Relaxed structures: CrPd3Au2

In CrPd3Au2, one Cr atom in 4 was replaced by Ti, V or Fe. All runs used one cell of 24 atoms, in which the atoms and the lattice relaxed.

CrPd3Au2 (P2/m), spin-polarized, relaxed in PBEsol:
{"group": "P2/m", "cell": {"a": 3.959, "b": 3.863, "c": 6.271, "beta": 108.22}, "sites": [["Au", "2m", 0.3365, 0, 0.674], ["Cr", "1a", 0, 0, 0], ["Pd", "1e", 0.5, 0.5, 0], ["Pd", "2n", 0.1629, 0.5, 0.325]]}

Ti substituting for Cr in CrPd3Au2 (P2/m), 1 in 4, spin-polarized, relaxed in PBEsol:
{"group": "C2/m", "cell": {"a": 12.583, "b": 7.699, "c": 7.94, "beta": 108.26}, "sites": [["Au", "4i", 0.1616, 0.5, 0.8322], ["Au", "4i", 0.1617, 0.5, 0.33], ["Au", "4i", 0.164, 0, 0.83], ["Au", "4i", 0.1643, 0, 0.3343], ["Cr", "2b", 0, 0.5, 0], ["Cr", "2c", 0, 0, 0.5], ["Cr", "2d", 0, 0.5, 0.5], ["Pd", "8j", 0, 0.2466, 0.247], ["Pd", "8j", 0.162, 0.2512, 0.5812], ["Pd", "8j", 0.1625, 0.2469, 0.0814], ["Ti", "2a", 0, 0, 0]]}

V substituting for Cr in CrPd3Au2 (P2/m), 1 in 4, spin-polarized, relaxed in PBEsol:
{"group": "C2/m", "cell": {"a": 12.558, "b": 7.698, "c": 7.919, "beta": 108.23}, "sites": [["Au", "4i", 0.1616, 0.5, 0.832], ["Au", "4i", 0.1626, 0.5, 0.3306], ["Au", "4i", 0.1635, 0, 0.3324], ["Au", "4i", 0.1635, 0, 0.8312], ["Cr", "2b", 0, 0.5, 0], ["Cr", "2c", 0, 0, 0.5], ["Cr", "2d", 0, 0.5, 0.5], ["Pd", "8j", 0.0002, 0.2468, 0.2473], ["Pd", "8j", 0.1618, 0.2509, 0.5812], ["Pd", "8j", 0.1618, 0.2469, 0.0809], ["V", "2a", 0, 0, 0]]}

Fe substituting for Cr in CrPd3Au2 (P2/m), 1 in 4, spin-polarized, relaxed in PBEsol:
{"group": "C2/m", "cell": {"a": 12.529, "b": 7.682, "c": 7.95, "beta": 108.33}, "sites": [["Au", "4i", 0.1618, 0.5, 0.3311], ["Au", "4i", 0.1619, 0.5, 0.8314], ["Au", "4i", 0.1638, 0, 0.3321], ["Au", "4i", 0.1649, 0, 0.8324], ["Cr", "2b", 0, 0.5, 0], ["Cr", "2c", 0, 0, 0.5], ["Cr", "2d", 0, 0.5, 0.5], ["Fe", "2a", 0, 0, 0], ["Pd", "8j", 0.0003, 0.2469, 0.7505], ["Pd", "8j", 0.1614, 0.2479, 0.0807], ["Pd", "8j", 0.1624, 0.2496, 0.5813]]}
